Relaxed structures: P42/mnm IrO2(110) on Cmcm LaRh(010)

4 cells of IrO2(110) on 5 of LaRh(010), with [1-1-2] along [201]; the film is strained by +2.5% and −0.8% in the plane and +0.2% along its normal. The learned potential PET-MAD placed the film on the substrate, for up to three pairs of terminations. DFT then relaxed up to 6 Å on each side of the interface, with the rest of the substrate held and the rest of the film rigid, and the same atoms of each slab alone.

The interface (32 Ir, 20 La, 64 O and 20 Rh atoms), relaxed in r2SCAN+rVV10:
136
Lattice="-7.9319 4.0978 0 -3.966 -8.1957 0 0 0 35.84" pbc="T T F"
La -5.954 -7.168 6.887
La -9.92 -3.07 6.887
La -5.954 -3.07 6.887
La -1.988 -3.07 6.887
La -5.954 1.028 6.887
Rh -7.944 -5.124 7.461
Rh -3.978 -5.124 7.461
Rh -7.944 -1.026 7.461
Rh -3.978 -1.026 7.461
Rh -7.944 3.072 7.461
Rh -3.966 -7.171 9.466
Rh -7.932 -3.073 9.466
Rh -3.966 -3.073 9.466
Rh -7.932 1.025 9.466
Rh -3.966 1.025 9.466
La -5.954 -5.119 9.989
La -9.92 -1.022 9.989
La -5.954 -1.021 9.989
La -1.988 -1.022 9.989
La -5.954 3.076 9.989
La -3.773 -3.134 12.53
La -8.156 -3.02 12.511
La -3.931 1.035 12.533
La -7.995 0.94 12.601
La -3.925 -7.077 12.734
Rh -5.898 -0.675 13.045
Rh -6.024 3.031 13.043
Rh -6.045 -5.389 13.072
Rh -1.891 -1.002 13.093
Rh -9.941 -1.014 13.513
Rh -5.972 -3.014 14.129
Rh -5.897 0.926 15.249
Rh -6.018 -6.993 15.299
La -7.907 2.857 15.538
La -8.302 -5.19 15.785
La -3.632 -0.817 15.778
Rh -10.516 -2.29 15.907
La -7.415 -1.384 15.945
Rh -9.547 0.263 15.899
La -4.601 -4.619 15.969
O -10.483 -4.299 17.09
O -1.613 -1.609 17.13
O -7.489 -3.473 17.174
O -4.58 -2.473 17.175
Ir -5.575 0.643 18.149
Ir -6.495 -6.584 18.176
O -8.405 -5.873 18.161
O -3.667 -0.065 18.171
O -4.645 -7.245 18.348
O -5.407 -4.883 18.296
O -6.662 -1.059 18.28
O -7.437 1.317 18.292
Ir -3.5 -5.608 18.403
Ir -8.571 -0.344 18.381
Ir -8.027 3.192 18.423
Ir -8.999 -3.958 18.461
O -2.511 -3.856 18.46
Ir -6.035 -2.971 18.479
O -9.564 -2.083 18.492
Ir -3.081 -1.978 18.474
O -10.516 -4.467 19.635
O -1.561 -1.454 19.643
O -7.512 -3.514 19.674
O -4.569 -2.421 19.68
O -6.564 -6.526 20.32
O -5.528 0.628 20.317
O -3.609 -5.464 20.389
O -8.48 -0.425 20.383
Ir -4.061 1.146 21.547
O -4.465 -7.915 21.57
Ir -5.074 -6.025 21.566
O -8.631 -5.16 21.573
Ir -10.513 -4.487 21.583
O -5.65 -4.13 21.601
Ir -7.532 -3.471 21.594
O -2.664 -3.106 21.582
O -9.417 -2.8 21.583
Ir -4.553 -2.439 21.597
O -6.435 -1.776 21.589
Ir -1.573 -1.418 21.586
Ir -10.008 -0.903 21.58
O -3.458 -0.745 21.576
Ir -7.013 0.123 21.562
O -7.62 2.012 21.565
O -6.539 -6.537 22.785
O -3.565 -5.512 22.785
O -8.522 -0.39 22.785
O -5.548 0.634 22.785
O -10.504 -4.489 23.525
O -7.529 -3.465 23.525
O -4.555 -2.44 23.525
O -1.58 -1.416 23.525
Ir -9.016 -3.979 24.748
Ir -6.042 -2.954 24.748
Ir -3.067 -1.93 24.748
Ir -8.025 3.193 24.748
O -4.656 -7.212 24.755
Ir -6.538 -6.54 24.752
O -8.421 -5.869 24.755
Ir -3.563 -5.515 24.752
O -5.447 -4.845 24.755
O -2.472 -3.82 24.755
O -9.614 -2.09 24.755
O -6.639 -1.066 24.755
Ir -8.521 -0.393 24.752
O -3.665 -0.041 24.755
Ir -5.546 0.632 24.752
O -7.43 1.302 24.755
O -10.501 -4.498 25.951
O -7.527 -3.473 25.951
O -4.552 -2.449 25.951
O -1.578 -1.425 25.951
O -6.54 -6.535 26.698
O -3.566 -5.511 26.698
O -8.523 -0.388 26.698
O -5.549 0.636 26.698
Ir -10.51 -4.481 27.863
Ir -7.535 -3.456 27.863
Ir -4.561 -2.432 27.863
Ir -1.586 -1.407 27.863
O -4.457 -7.92 28.001
Ir -5.054 -6.017 27.953
O -8.63 -5.14 27.99
O -5.656 -4.116 27.99
O -2.681 -3.092 27.99
O -9.415 -2.798 28.001
O -6.44 -1.773 28.001
Ir -10.012 -0.895 27.953
O -3.466 -0.749 28.001
Ir -7.037 0.13 27.953
Ir -4.063 1.154 27.953
O -7.639 2.031 27.99
O -6.546 -6.521 29.102
O -3.571 -5.497 29.102
O -8.528 -0.374 29.102
O -5.554 0.65 29.102

The strained slab of P42/mnm IrO2(110) alone (32 Ir and 64 O atoms), relaxed in r2SCAN+rVV10:
96
Lattice="-7.9319 4.0978 0 -3.966 -8.1957 0 0 0 25.6" pbc="T T F"
O -10.531 -4.338 6.856
O -7.557 -3.313 6.856
O -4.582 -2.289 6.856
O -1.608 -1.264 6.856
O -4.685 -7.052 8.01
O -8.446 -5.722 8.013
O -5.471 -4.697 8.013
Ir -9.044 -3.825 8.024
O -2.497 -3.673 8.013
Ir -6.069 -2.801 8.024
O -9.641 -1.93 8.01
Ir -3.095 -1.776 8.024
O -6.668 -0.905 8.01
O -3.692 0.119 8.01
O -7.454 1.449 8.013
Ir -8.052 3.346 8.024
Ir -6.566 -6.386 8.104
Ir -3.591 -5.362 8.104
Ir -8.549 -0.239 8.104
Ir -5.574 0.785 8.104
O -10.53 -4.343 9.258
O -7.555 -3.317 9.258
O -4.58 -2.294 9.258
O -1.606 -1.269 9.258
O -6.555 -6.416 10.012
O -3.58 -5.392 10.012
O -8.538 -0.269 10.012
O -5.563 0.755 10.012
O -4.477 -7.784 11.209
Ir -5.073 -5.888 11.217
O -8.642 -5.016 11.201
Ir -10.526 -4.35 11.206
O -5.668 -3.992 11.201
Ir -7.551 -3.326 11.206
O -2.694 -2.967 11.201
O -9.434 -2.662 11.209
Ir -4.577 -2.301 11.206
O -6.46 -1.637 11.209
Ir -1.603 -1.277 11.206
Ir -10.03 -0.765 11.217
O -3.486 -0.613 11.209
Ir -7.056 0.259 11.217
Ir -4.082 1.284 11.217
O -7.651 2.155 11.201
O -6.561 -6.399 12.43
O -3.586 -5.374 12.43
O -8.544 -0.252 12.43
O -5.569 0.772 12.43
O -10.525 -4.351 13.169
O -7.551 -3.327 13.169
O -4.576 -2.302 13.169
O -1.602 -1.278 13.169
O -4.677 -7.074 14.4
Ir -6.559 -6.402 14.397
O -8.443 -5.731 14.4
Ir -3.585 -5.377 14.397
O -5.468 -4.707 14.4
Ir -9.038 -3.841 14.393
O -2.494 -3.682 14.4
Ir -6.063 -2.816 14.393
O -9.635 -1.952 14.4
Ir -3.089 -1.792 14.393
O -6.66 -0.928 14.4
Ir -8.542 -0.255 14.397
O -3.686 0.097 14.4
Ir -5.568 0.77 14.397
O -7.451 1.44 14.4
Ir -8.046 3.331 14.393
O -10.523 -4.36 15.596
O -7.548 -3.335 15.596
O -4.574 -2.311 15.596
O -1.599 -1.287 15.596
O -6.562 -6.397 16.343
O -3.587 -5.373 16.343
O -8.545 -0.25 16.343
O -5.57 0.774 16.343
Ir -10.531 -4.343 17.508
Ir -7.557 -3.318 17.508
Ir -4.582 -2.294 17.508
Ir -1.608 -1.269 17.508
O -4.479 -7.782 17.646
Ir -5.076 -5.879 17.598
O -8.652 -5.002 17.635
O -5.677 -3.978 17.635
O -2.702 -2.954 17.635
O -9.436 -2.66 17.646
O -6.462 -1.635 17.646
Ir -10.033 -0.757 17.598
O -3.487 -0.611 17.646
Ir -7.059 0.268 17.598
Ir -4.084 1.292 17.598
O -7.66 2.169 17.635
O -6.567 -6.383 18.747
O -3.592 -5.359 18.747
O -8.55 -0.236 18.747
O -5.575 0.788 18.747
